Relaxed structures from a DFT study of the reaction PH2C(CH3)3(g) → PHC(CH3)3* + H* (dissociative adsorption) at two neighbouring rebonded atoms at a step's foot (bare Si and bare Si) on otherwise H-covered Si(001)-2×1 with rebonded SB steps

They can include metastable forms and reference structures, such as a clean host or a free molecule. Learned potentials proposed many of the starting structures, and made any amorphous part.

A slab (C4H101PSi204), relaxed in r2SCAN+rVV10 with the first 128 atoms held:
310
Lattice="15.3748 0 0 0 30.7495 0 0 0 27.5" pbc="T T F"
H 1.922 0.789 6
H 5.766 0.789 6
H 9.609 0.789 6
H 13.453 0.789 6
H 1.922 3.055 6
H 5.766 3.055 6
H 9.609 3.055 6
H 13.453 3.055 6
H 1.922 4.633 6
H 5.766 4.633 6
H 9.609 4.633 6
H 13.453 4.633 6
H 1.922 6.899 6
H 5.766 6.899 6
H 9.609 6.899 6
H 13.453 6.899 6
H 1.922 8.476 6
H 5.766 8.476 6
H 9.609 8.476 6
H 13.453 8.476 6
H 1.922 10.742 6
H 5.766 10.742 6
H 9.609 10.742 6
H 13.453 10.742 6
H 1.922 12.32 6
H 5.766 12.32 6
H 9.609 12.32 6
H 13.453 12.32 6
H 1.922 14.586 6
H 5.766 14.586 6
H 9.609 14.586 6
H 13.453 14.586 6
H 1.922 16.164 6
H 5.766 16.164 6
H 9.609 16.164 6
H 13.453 16.164 6
H 1.922 18.43 6
H 5.766 18.43 6
H 9.609 18.43 6
H 13.453 18.43 6
H 1.922 20.007 6
H 5.766 20.007 6
H 9.609 20.007 6
H 13.453 20.007 6
H 1.922 22.273 6
H 5.766 22.273 6
H 9.609 22.273 6
H 13.453 22.273 6
H 1.922 23.851 6
H 5.766 23.851 6
H 9.609 23.851 6
H 13.453 23.851 6
H 1.922 26.117 6
H 5.766 26.117 6
H 9.609 26.117 6
H 13.453 26.117 6
H 1.922 27.695 6
H 5.766 27.695 6
H 9.609 27.695 6
H 13.453 27.695 6
H 1.922 29.961 6
H 5.766 29.961 6
H 9.609 29.961 6
H 13.453 29.961 6
Si 1.922 1.922 6.968
Si 5.766 1.922 6.968
Si 9.609 1.922 6.968
Si 13.453 1.922 6.968
Si 1.922 5.766 6.968
Si 5.766 5.766 6.968
Si 9.609 5.766 6.968
Si 13.453 5.766 6.968
Si 1.922 9.609 6.968
Si 5.766 9.609 6.968
Si 9.609 9.609 6.968
Si 13.453 9.609 6.968
Si 1.922 13.453 6.968
Si 5.766 13.453 6.968
Si 9.609 13.453 6.968
Si 13.453 13.453 6.968
Si 1.922 17.297 6.968
Si 5.766 17.297 6.968
Si 9.609 17.297 6.968
Si 13.453 17.297 6.968
Si 1.922 21.14 6.968
Si 5.766 21.14 6.968
Si 9.609 21.14 6.968
Si 13.453 21.14 6.968
Si 1.922 24.984 6.968
Si 5.766 24.984 6.968
Si 9.609 24.984 6.968
Si 13.453 24.984 6.968
Si 1.922 28.828 6.968
Si 5.766 28.828 6.968
Si 9.609 28.828 6.968
Si 13.453 28.828 6.968
Si 0 1.922 8.327
Si 3.844 1.922 8.327
Si 7.687 1.922 8.327
Si 11.531 1.922 8.327
Si 0 5.766 8.327
Si 3.844 5.766 8.327
Si 7.687 5.766 8.327
Si 11.531 5.766 8.327
Si 0 9.609 8.327
Si 3.844 9.609 8.327
Si 7.687 9.609 8.327
Si 11.531 9.609 8.327
Si 0 13.453 8.327
Si 3.844 13.453 8.327
Si 7.687 13.453 8.327
Si 11.531 13.453 8.327
Si 0 17.297 8.327
Si 3.844 17.297 8.327
Si 7.687 17.297 8.327
Si 11.531 17.297 8.327
Si 0 21.14 8.327
Si 3.844 21.14 8.327
Si 7.687 21.14 8.327
Si 11.531 21.14 8.327
Si 0 24.984 8.327
Si 3.844 24.984 8.327
Si 7.687 24.984 8.327
Si 11.531 24.984 8.327
Si 0 28.828 8.327
Si 3.844 28.828 8.327
Si 7.687 28.828 8.327
Si 11.531 28.828 8.327
Si 0.004 3.844 9.629
Si 3.846 3.844 9.63
Si 7.686 3.844 9.628
Si 11.53 3.844 9.63
Si 3.875 11.526 9.622
Si 7.655 11.528 9.613
Si 11.539 11.526 9.618
Si 15.364 11.525 9.615
Si 3.863 26.911 9.615
Si 7.668 26.91 9.615
Si 11.551 26.91 9.616
Si 15.356 26.91 9.616
Si 3.873 15.379 9.67
Si 7.657 15.381 9.666
Si 11.552 15.38 9.668
Si 15.356 15.381 9.667
Si 3.877 19.218 9.71
Si 7.654 19.219 9.71
Si 11.563 19.218 9.711
Si 15.343 19.218 9.711
Si 3.869 23.056 9.668
Si 7.662 23.056 9.668
Si 11.556 23.056 9.669
Si 15.35 23.056 9.669
Si 0.004 7.717 9.794
Si 3.857 7.721 9.801
Si 7.679 7.717 9.799
Si 11.522 7.72 9.796
Si 0.001 30.718 9.792
Si 3.846 30.719 9.794
Si 7.683 30.718 9.792
Si 11.533 30.718 9.793
Si 1.924 3.844 10.945
Si 5.767 3.848 10.947
Si 9.607 3.843 10.944
Si 13.456 3.837 10.939
Si 1.929 11.495 10.87
Si 9.592 11.495 10.867
Si 13.453 11.584 10.948
Si 9.602 15.382 10.948
Si 1.922 26.939 10.869
Si 9.609 26.939 10.869
Si 5.771 11.564 10.978
Si 1.926 15.378 10.953
Si 1.923 19.217 11.006
Si 9.608 19.219 11.005
Si 1.922 23.055 10.953
Si 9.609 23.056 10.952
Si 5.766 26.857 10.958
Si 13.453 26.855 10.957
Si 5.768 15.414 11.081
Si 13.456 15.436 11.062
Si 5.766 23.008 11.072
Si 13.453 23.008 11.073
Si 1.926 7.76 11.234
Si 9.602 7.775 11.242
Si 13.45 7.762 11.234
Si 5.765 19.216 11.173
Si 13.453 19.219 11.173
Si 1.923 30.678 11.234
Si 5.766 30.66 11.245
Si 9.606 30.674 11.229
Si 13.456 30.652 11.239
Si 5.771 7.808 11.267
Si 1.935 13.391 12.164
Si 9.563 13.395 12.152
Si 1.922 25.042 12.161
Si 9.609 25.042 12.161
Si 13.473 13.477 12.323
Si 1.925 17.267 12.303
Si 9.604 17.269 12.301
Si 1.923 21.167 12.303
Si 9.609 21.168 12.303
Si 5.766 24.966 12.337
Si 13.453 24.965 12.338
Si 1.925 2.009 12.429
Si 5.766 2.005 12.425
Si 9.603 2.002 12.419
Si 13.46 1.993 12.418
Si 1.926 5.68 12.429
Si 5.768 5.696 12.421
Si 9.605 5.682 12.427
Si 13.456 5.675 12.426
Si 5.789 13.458 12.352
Si 1.941 9.849 12.529
Si 9.447 9.866 12.54
Si 13.484 9.865 12.547
Si 1.922 28.588 12.525
Si 9.609 28.587 12.525
Si 5.859 9.898 12.609
Si 5.767 17.269 12.552
Si 13.455 17.272 12.556
Si 5.766 21.163 12.554
Si 13.453 21.164 12.556
Si 5.766 28.558 12.559
Si 13.454 28.555 12.559
Si 11.461 10.686 13.524
Si 11.461 13.193 13.506
Si 0 2.633 13.641
Si 3.848 2.64 13.642
Si 7.686 2.637 13.641
Si 11.533 2.609 13.622
Si 0.002 5.045 13.64
Si 7.684 5.049 13.641
Si 11.532 5.012 13.62
Si 3.852 5.051 13.64
Si 0.071 13.141 13.567
Si 3.796 13.121 13.568
Si 7.751 13.059 13.606
Si 0.063 25.302 13.567
Si 3.782 25.303 13.567
Si 7.75 25.303 13.567
Si 11.469 25.302 13.567
Si 0.04 10.645 13.737
Si 3.856 10.617 13.731
Si 0.024 27.801 13.736
Si 3.821 27.802 13.736
Si 7.711 27.801 13.736
Si 11.508 27.802 13.735
Si 0.118 17.182 13.802
Si 3.732 17.178 13.802
Si 7.801 17.177 13.804
Si 11.413 17.187 13.797
Si 0.116 21.256 13.803
Si 3.73 21.255 13.803
Si 7.802 21.256 13.803
Si 11.415 21.257 13.803
Si 7.701 10.511 14.097
H 10.254 7.736 14.912
Si 8.374 15.047 14.876
Si 0.722 15.073 14.901
Si 3.142 15.06 14.895
Si 10.794 15.081 14.892
Si 0.713 23.369 14.9
Si 3.133 23.368 14.899
Si 8.399 23.369 14.899
Si 10.818 23.369 14.9
H 3.846 2.114 15.04
H 7.69 2.108 15.039
H 11.533 2.098 15.026
H 15.371 2.109 15.04
H 11.547 5.485 15.035
H 3.846 5.575 15.039
H 7.69 5.573 15.041
H 15.367 5.573 15.04
Si 0.718 19.219 14.98
Si 3.132 19.216 14.978
Si 8.399 19.217 14.978
Si 10.813 19.221 14.98
H 0.028 10.148 15.149
H 3.798 10.141 15.147
H 0.039 28.293 15.146
H 3.805 28.294 15.145
H 7.728 28.293 15.146
H 11.493 28.295 15.145
H 12.797 7.87 15.188
P 11.338 10.354 15.771
C 10.132 7.908 15.984
H 9.182 8.426 16.135
H 10.186 11.017 16.239
C 12.647 8.01 16.262
H 11.303 15.048 16.299
H 0.233 15.068 16.314
H 3.617 15.07 16.312
H 7.923 15.081 16.302
H 0.229 23.369 16.313
H 3.617 23.369 16.313
H 7.916 23.37 16.313
H 11.302 23.37 16.314
H 12.372 11.05 16.43
H 0.224 19.218 16.39
H 3.623 19.218 16.389
H 7.909 19.221 16.389
H 11.309 19.218 16.389
H 10.08 6.932 16.472
C 11.31 8.689 16.568
H 12.658 7.021 16.726
H 13.492 8.579 16.658
C 11.131 8.893 18.074
H 10.186 9.39 18.301
H 11.947 9.474 18.507
H 11.121 7.915 18.562

A slab (C4H101PSi204), relaxed in r2SCAN+rVV10 with the first 128 atoms held:
310
Lattice="15.3748 0 0 0 30.7495 0 0 0 27.5" pbc="T T F"
H 1.922 0.789 6
H 5.766 0.789 6
H 9.609 0.789 6
H 13.453 0.789 6
H 1.922 3.055 6
H 5.766 3.055 6
H 9.609 3.055 6
H 13.453 3.055 6
H 1.922 4.633 6
H 5.766 4.633 6
H 9.609 4.633 6
H 13.453 4.633 6
H 1.922 6.899 6
H 5.766 6.899 6
H 9.609 6.899 6
H 13.453 6.899 6
H 1.922 8.476 6
H 5.766 8.476 6
H 9.609 8.476 6
H 13.453 8.476 6
H 1.922 10.742 6
H 5.766 10.742 6
H 9.609 10.742 6
H 13.453 10.742 6
H 1.922 12.32 6
H 5.766 12.32 6
H 9.609 12.32 6
H 13.453 12.32 6
H 1.922 14.586 6
H 5.766 14.586 6
H 9.609 14.586 6
H 13.453 14.586 6
H 1.922 16.164 6
H 5.766 16.164 6
H 9.609 16.164 6
H 13.453 16.164 6
H 1.922 18.43 6
H 5.766 18.43 6
H 9.609 18.43 6
H 13.453 18.43 6
H 1.922 20.007 6
H 5.766 20.007 6
H 9.609 20.007 6
H 13.453 20.007 6
H 1.922 22.273 6
H 5.766 22.273 6
H 9.609 22.273 6
H 13.453 22.273 6
H 1.922 23.851 6
H 5.766 23.851 6
H 9.609 23.851 6
H 13.453 23.851 6
H 1.922 26.117 6
H 5.766 26.117 6
H 9.609 26.117 6
H 13.453 26.117 6
H 1.922 27.695 6
H 5.766 27.695 6
H 9.609 27.695 6
H 13.453 27.695 6
H 1.922 29.961 6
H 5.766 29.961 6
H 9.609 29.961 6
H 13.453 29.961 6
Si 1.922 1.922 6.968
Si 5.766 1.922 6.968
Si 9.609 1.922 6.968
Si 13.453 1.922 6.968
Si 1.922 5.766 6.968
Si 5.766 5.766 6.968
Si 9.609 5.766 6.968
Si 13.453 5.766 6.968
Si 1.922 9.609 6.968
Si 5.766 9.609 6.968
Si 9.609 9.609 6.968
Si 13.453 9.609 6.968
Si 1.922 13.453 6.968
Si 5.766 13.453 6.968
Si 9.609 13.453 6.968
Si 13.453 13.453 6.968
Si 1.922 17.297 6.968
Si 5.766 17.297 6.968
Si 9.609 17.297 6.968
Si 13.453 17.297 6.968
Si 1.922 21.14 6.968
Si 5.766 21.14 6.968
Si 9.609 21.14 6.968
Si 13.453 21.14 6.968
Si 1.922 24.984 6.968
Si 5.766 24.984 6.968
Si 9.609 24.984 6.968
Si 13.453 24.984 6.968
Si 1.922 28.828 6.968
Si 5.766 28.828 6.968
Si 9.609 28.828 6.968
Si 13.453 28.828 6.968
Si 0 1.922 8.327
Si 3.844 1.922 8.327
Si 7.687 1.922 8.327
Si 11.531 1.922 8.327
Si 0 5.766 8.327
Si 3.844 5.766 8.327
Si 7.687 5.766 8.327
Si 11.531 5.766 8.327
Si 0 9.609 8.327
Si 3.844 9.609 8.327
Si 7.687 9.609 8.327
Si 11.531 9.609 8.327
Si 0 13.453 8.327
Si 3.844 13.453 8.327
Si 7.687 13.453 8.327
Si 11.531 13.453 8.327
Si 0 17.297 8.327
Si 3.844 17.297 8.327
Si 7.687 17.297 8.327
Si 11.531 17.297 8.327
Si 0 21.14 8.327
Si 3.844 21.14 8.327
Si 7.687 21.14 8.327
Si 11.531 21.14 8.327
Si 0 24.984 8.327
Si 3.844 24.984 8.327
Si 7.687 24.984 8.327
Si 11.531 24.984 8.327
Si 0 28.828 8.327
Si 3.844 28.828 8.327
Si 7.687 28.828 8.327
Si 11.531 28.828 8.327
Si 0.002 3.844 9.63
Si 3.845 3.844 9.629
Si 7.686 3.844 9.629
Si 11.529 3.844 9.63
Si 3.878 11.526 9.622
Si 7.654 11.528 9.612
Si 11.54 11.528 9.614
Si 15.366 11.526 9.614
Si 3.863 26.91 9.615
Si 7.668 26.911 9.615
Si 11.551 26.911 9.616
Si 15.355 26.91 9.616
Si 3.874 15.378 9.67
Si 7.658 15.38 9.669
Si 11.553 15.379 9.668
Si 15.354 15.38 9.669
Si 3.877 19.218 9.71
Si 7.654 19.218 9.71
Si 11.563 19.218 9.711
Si 15.343 19.218 9.711
Si 3.869 23.056 9.668
Si 7.662 23.056 9.668
Si 11.556 23.056 9.669
Si 15.35 23.056 9.669
Si 0.006 7.717 9.791
Si 3.858 7.721 9.8
Si 7.677 7.716 9.794
Si 11.522 7.719 9.792
Si 3.846 30.719 9.794
Si 7.685 30.719 9.794
Si 11.533 30.719 9.795
Si 15.373 30.719 9.795
Si 1.923 3.844 10.944
Si 5.766 3.848 10.946
Si 9.608 3.847 10.944
Si 13.452 3.841 10.942
Si 1.931 11.494 10.87
Si 9.594 11.494 10.86
Si 13.454 11.586 10.94
Si 1.922 26.939 10.869
Si 9.609 26.94 10.869
Si 5.773 11.558 10.982
Si 1.926 15.375 10.954
Si 9.606 15.376 10.951
Si 1.923 19.216 11.006
Si 9.608 19.216 11.005
Si 1.922 23.055 10.953
Si 9.609 23.055 10.953
Si 5.766 26.857 10.958
Si 13.453 26.857 10.958
Si 5.768 15.409 11.082
Si 13.453 15.43 11.067
Si 5.766 23.007 11.073
Si 13.453 23.008 11.073
Si 1.927 7.759 11.232
Si 9.6 7.774 11.231
Si 13.452 7.764 11.225
Si 5.765 19.213 11.174
Si 13.453 19.218 11.173
Si 1.922 30.679 11.235
Si 5.766 30.66 11.246
Si 9.609 30.68 11.235
Si 13.452 30.659 11.246
Si 5.771 7.808 11.265
Si 1.935 13.388 12.165
Si 9.566 13.387 12.156
Si 1.922 25.042 12.161
Si 9.609 25.043 12.161
Si 13.467 13.468 12.33
Si 1.925 17.265 12.304
Si 9.603 17.265 12.301
Si 1.922 21.166 12.303
Si 9.608 21.166 12.303
Si 5.766 24.965 12.337
Si 13.453 24.966 12.338
Si 1.924 2.01 12.429
Si 5.766 2.005 12.425
Si 9.607 2.012 12.429
Si 13.452 2.004 12.428
Si 1.926 5.68 12.426
Si 5.767 5.696 12.42
Si 9.602 5.689 12.42
Si 13.454 5.682 12.424
Si 5.791 13.453 12.355
Si 1.943 9.846 12.528
Si 9.449 9.86 12.518
Si 13.477 9.866 12.528
Si 1.922 28.587 12.525
Si 9.609 28.588 12.525
Si 5.865 9.892 12.613
Si 5.768 17.264 12.553
Si 13.455 17.271 12.555
Si 5.766 21.161 12.554
Si 13.453 21.163 12.556
Si 5.766 28.557 12.559
Si 13.453 28.557 12.56
Si 11.457 10.661 13.538
Si 11.457 13.175 13.52
Si 0 2.638 13.641
Si 3.847 2.641 13.641
Si 7.685 2.642 13.642
Si 11.531 2.642 13.641
Si 0.002 5.049 13.637
Si 3.851 5.052 13.638
Si 7.683 5.053 13.638
Si 11.526 5.054 13.63
Si 7.754 13.045 13.608
Si 0.07 13.134 13.568
Si 3.796 13.117 13.569
Si 0.063 25.302 13.567
Si 3.782 25.302 13.567
Si 7.749 25.302 13.567
Si 11.468 25.302 13.567
Si 0.034 10.635 13.728
Si 3.859 10.611 13.734
Si 0.024 27.801 13.736
Si 3.82 27.801 13.736
Si 7.711 27.801 13.736
Si 11.507 27.801 13.736
Si 0.118 17.179 13.803
Si 3.732 17.175 13.803
Si 7.802 17.17 13.807
Si 11.414 17.187 13.796
Si 0.116 21.254 13.803
Si 3.729 21.253 13.803
Si 7.802 21.253 13.803
Si 11.415 21.256 13.802
Si 7.72 10.494 14.09
Si 8.376 15.036 14.877
Si 0.719 15.067 14.901
Si 3.141 15.056 14.896
Si 10.798 15.08 14.889
Si 0.712 23.368 14.9
Si 3.133 23.367 14.899
Si 8.398 23.367 14.899
Si 10.818 23.368 14.899
H -0.001 2.116 15.041
H 3.845 2.115 15.039
H 7.687 2.115 15.04
H 11.531 2.125 15.043
H 3.845 5.576 15.037
H 7.69 5.579 15.037
H 11.531 5.587 15.03
H 15.371 5.578 15.036
Si 0.717 19.217 14.98
Si 3.131 19.214 14.978
Si 8.398 19.212 14.977
Si 10.813 19.219 14.979
H 0.017 10.131 15.138
H 0.04 28.292 15.146
H 3.804 28.292 15.146
H 7.727 28.292 15.146
H 11.492 28.292 15.146
H 3.796 10.139 15.151
P 11.389 9.788 15.655
H 10.246 8.98 15.823
H 12.441 8.872 15.859
H 10.131 12.38 16.239
H 12.7 12.378 16.194
H 11.309 15.043 16.296
H 0.23 15.063 16.314
H 3.614 15.067 16.314
H 7.932 15.068 16.307
H 0.229 23.368 16.314
H 3.616 23.368 16.313
H 7.915 23.368 16.313
H 11.302 23.368 16.313
H 0.223 19.217 16.39
H 3.622 19.217 16.39
H 7.909 19.218 16.389
H 11.309 19.216 16.389
C 11.431 10.878 17.149
H 13.603 11.12 17.057
C 12.698 11.732 17.075
C 10.174 11.751 17.132
H 9.261 11.153 17.165
H 10.192 12.41 18.003
H 12.742 12.374 17.957
H 10.565 9.34 18.436
H 12.339 9.345 18.412
C 11.45 9.977 18.385
H 11.46 10.608 19.278

A slab (C4H101PSi204), relaxed in r2SCAN+rVV10 with the first 128 atoms held:
310
Lattice="15.3748 0 0 0 30.7495 0 0 0 27.5" pbc="T T F"
H 1.922 0.789 6
H 5.766 0.789 6
H 9.609 0.789 6
H 13.453 0.789 6
H 1.922 3.055 6
H 5.766 3.055 6
H 9.609 3.055 6
H 13.453 3.055 6
H 1.922 4.633 6
H 5.766 4.633 6
H 9.609 4.633 6
H 13.453 4.633 6
H 1.922 6.899 6
H 5.766 6.899 6
H 9.609 6.899 6
H 13.453 6.899 6
H 1.922 8.476 6
H 5.766 8.476 6
H 9.609 8.476 6
H 13.453 8.476 6
H 1.922 10.742 6
H 5.766 10.742 6
H 9.609 10.742 6
H 13.453 10.742 6
H 1.922 12.32 6
H 5.766 12.32 6
H 9.609 12.32 6
H 13.453 12.32 6
H 1.922 14.586 6
H 5.766 14.586 6
H 9.609 14.586 6
H 13.453 14.586 6
H 1.922 16.164 6
H 5.766 16.164 6
H 9.609 16.164 6
H 13.453 16.164 6
H 1.922 18.43 6
H 5.766 18.43 6
H 9.609 18.43 6
H 13.453 18.43 6
H 1.922 20.007 6
H 5.766 20.007 6
H 9.609 20.007 6
H 13.453 20.007 6
H 1.922 22.273 6
H 5.766 22.273 6
H 9.609 22.273 6
H 13.453 22.273 6
H 1.922 23.851 6
H 5.766 23.851 6
H 9.609 23.851 6
H 13.453 23.851 6
H 1.922 26.117 6
H 5.766 26.117 6
H 9.609 26.117 6
H 13.453 26.117 6
H 1.922 27.695 6
H 5.766 27.695 6
H 9.609 27.695 6
H 13.453 27.695 6
H 1.922 29.961 6
H 5.766 29.961 6
H 9.609 29.961 6
H 13.453 29.961 6
Si 1.922 1.922 6.968
Si 5.766 1.922 6.968
Si 9.609 1.922 6.968
Si 13.453 1.922 6.968
Si 1.922 5.766 6.968
Si 5.766 5.766 6.968
Si 9.609 5.766 6.968
Si 13.453 5.766 6.968
Si 1.922 9.609 6.968
Si 5.766 9.609 6.968
Si 9.609 9.609 6.968
Si 13.453 9.609 6.968
Si 1.922 13.453 6.968
Si 5.766 13.453 6.968
Si 9.609 13.453 6.968
Si 13.453 13.453 6.968
Si 1.922 17.297 6.968
Si 5.766 17.297 6.968
Si 9.609 17.297 6.968
Si 13.453 17.297 6.968
Si 1.922 21.14 6.968
Si 5.766 21.14 6.968
Si 9.609 21.14 6.968
Si 13.453 21.14 6.968
Si 1.922 24.984 6.968
Si 5.766 24.984 6.968
Si 9.609 24.984 6.968
Si 13.453 24.984 6.968
Si 1.922 28.828 6.968
Si 5.766 28.828 6.968
Si 9.609 28.828 6.968
Si 13.453 28.828 6.968
Si 0 1.922 8.327
Si 3.844 1.922 8.327
Si 7.687 1.922 8.327
Si 11.531 1.922 8.327
Si 0 5.766 8.327
Si 3.844 5.766 8.327
Si 7.687 5.766 8.327
Si 11.531 5.766 8.327
Si 0 9.609 8.327
Si 3.844 9.609 8.327
Si 7.687 9.609 8.327
Si 11.531 9.609 8.327
Si 0 13.453 8.327
Si 3.844 13.453 8.327
Si 7.687 13.453 8.327
Si 11.531 13.453 8.327
Si 0 17.297 8.327
Si 3.844 17.297 8.327
Si 7.687 17.297 8.327
Si 11.531 17.297 8.327
Si 0 21.14 8.327
Si 3.844 21.14 8.327
Si 7.687 21.14 8.327
Si 11.531 21.14 8.327
Si 0 24.984 8.327
Si 3.844 24.984 8.327
Si 7.687 24.984 8.327
Si 11.531 24.984 8.327
Si 0 28.828 8.327
Si 3.844 28.828 8.327
Si 7.687 28.828 8.327
Si 11.531 28.828 8.327
Si -0.001 3.844 9.63
Si 3.842 3.844 9.63
Si 7.689 3.844 9.63
Si 11.532 3.844 9.629
Si 3.861 11.524 9.619
Si 7.675 11.526 9.617
Si 11.565 11.53 9.61
Si 15.339 11.528 9.615
Si 3.863 26.91 9.616
Si 7.668 26.91 9.616
Si 11.551 26.911 9.615
Si 15.355 26.91 9.615
Si 3.866 15.38 9.67
Si 7.666 15.379 9.669
Si 11.559 15.38 9.669
Si 15.344 15.379 9.669
Si 3.876 19.218 9.711
Si 7.656 19.218 9.711
Si 11.564 19.218 9.71
Si 15.342 19.218 9.71
Si 3.869 23.056 9.669
Si 7.663 23.056 9.669
Si 11.556 23.056 9.668
Si 15.35 23.056 9.668
Si 3.839 7.717 9.791
Si 7.695 7.72 9.795
Si 11.541 7.717 9.794
Si 15.36 7.719 9.797
Si 3.846 30.719 9.795
Si 7.686 30.719 9.795
Si 11.533 30.719 9.794
Si 15.372 30.719 9.794
Si 1.92 3.844 10.945
Si 5.766 3.84 10.943
Si 9.611 3.847 10.945
Si 13.452 3.848 10.946
Si 1.91 11.5 10.857
Si 9.625 11.502 10.853
Si 1.922 26.939 10.869
Si 9.609 26.94 10.869
Si 5.77 11.574 10.962
Si 13.448 11.562 10.976
Si 1.917 15.379 10.951
Si 9.612 15.375 10.954
Si 1.921 19.217 11.006
Si 9.61 19.216 11.007
Si 1.922 23.055 10.953
Si 9.61 23.055 10.953
Si 5.766 26.856 10.958
Si 13.453 26.857 10.958
Si 5.767 15.426 11.069
Si 13.45 15.411 11.08
Si 5.766 23.007 11.073
Si 13.453 23.007 11.073
Si 1.914 7.756 11.226
Si 5.766 7.762 11.233
Si 9.618 7.777 11.232
Si 5.766 19.215 11.174
Si 13.453 19.215 11.173
Si 1.921 30.679 11.235
Si 5.766 30.658 11.246
Si 9.609 30.68 11.235
Si 13.453 30.66 11.246
Si 13.448 7.806 11.262
Si 1.905 13.391 12.158
Si 9.645 13.387 12.16
Si 1.922 25.042 12.161
Si 9.61 25.042 12.161
Si 5.756 13.467 12.338
Si 1.919 17.266 12.304
Si 9.615 17.265 12.303
Si 1.922 21.166 12.304
Si 9.61 21.166 12.303
Si 5.766 24.965 12.338
Si 13.453 24.965 12.337
Si 1.92 2.01 12.429
Si 5.766 2.003 12.429
Si 9.611 2.012 12.429
Si 13.452 2.005 12.425
Si 1.918 5.68 12.427
Si 5.764 5.68 12.426
Si 9.616 5.69 12.421
Si 13.451 5.696 12.419
Si 13.428 13.455 12.35
Si 1.888 9.848 12.504
Si 9.77 9.87 12.507
Si 1.922 28.587 12.526
Si 9.609 28.588 12.526
Si 5.735 9.851 12.565
Si 13.36 9.894 12.601
Si 5.766 17.267 12.558
Si 13.451 17.266 12.551
Si 5.766 21.162 12.556
Si 13.453 21.162 12.554
Si 5.766 28.556 12.56
Si 13.453 28.557 12.559
Si 7.761 13.168 13.54
Si 3.844 2.638 13.642
Si 7.688 2.641 13.642
Si 11.533 2.642 13.642
Si 15.371 2.641 13.641
Si 3.841 5.049 13.639
Si 7.692 5.054 13.632
Si 11.536 5.054 13.638
Si 15.367 5.052 13.638
Si 7.767 10.659 13.553
Si 11.466 13.046 13.602
Si 0.047 13.118 13.564
Si 3.768 13.139 13.56
Si 0.062 25.302 13.567
Si 3.781 25.302 13.567
Si 7.75 25.301 13.567
Si 11.469 25.302 13.567
Si 3.775 10.644 13.714
Si 15.36 10.613 13.725
Si 0.023 27.801 13.736
Si 3.82 27.801 13.736
Si 7.712 27.8 13.736
Si 11.508 27.801 13.736
Si 0.112 17.176 13.802
Si 3.726 17.179 13.803
Si 7.807 17.18 13.801
Si 11.419 17.17 13.805
Si 0.115 21.254 13.803
Si 3.728 21.254 13.803
Si 7.804 21.253 13.803
Si 11.417 21.253 13.804
Si 11.514 10.497 14.073
Si 10.849 15.035 14.876
Si 0.7 15.056 14.894
Si 3.12 15.067 14.9
Si 8.43 15.073 14.902
Si 0.711 23.367 14.899
Si 3.132 23.368 14.9
Si 8.4 23.367 14.9
Si 10.821 23.367 14.899
H -0.001 2.116 15.04
H 3.844 2.116 15.042
H 7.688 2.124 15.044
H 11.531 2.116 15.04
H -0.001 5.577 15.037
H 3.847 5.579 15.038
H 7.688 5.586 15.032
H 11.528 5.58 15.037
Si 0.712 19.214 14.978
Si 3.127 19.216 14.98
Si 8.407 19.216 14.98
Si 10.821 19.212 14.977
H 0.054 10.134 15.139
H 3.72 10.156 15.124
H 0.04 28.292 15.146
H 3.804 28.292 15.146
H 7.727 28.292 15.146
H 11.492 28.293 15.146
H 8.703 8.607 15.686
H 5.514 8.823 15.682
P 8.183 9.917 15.676
H 5.67 11.433 15.989
H 9.275 10.65 16.178
H 0.225 15.066 16.311
H 3.611 15.058 16.312
H 7.926 15.051 16.311
H 11.304 15.07 16.302
H 0.228 23.368 16.313
H 3.615 23.368 16.313
H 7.916 23.368 16.313
H 11.303 23.368 16.313
H 0.221 19.217 16.389
H 3.62 19.216 16.39
H 7.912 19.216 16.39
H 11.31 19.218 16.389
C 5.935 8.757 16.687
H 6.438 7.793 16.79
C 6.167 11.268 16.947
C 6.888 9.918 16.99
H 6.854 12.099 17.124
H 5.103 8.784 17.395
H 5.403 11.289 17.728
C 7.572 9.711 18.343
H 8.141 8.78 18.372
H 8.243 10.537 18.586
H 6.806 9.659 19.121
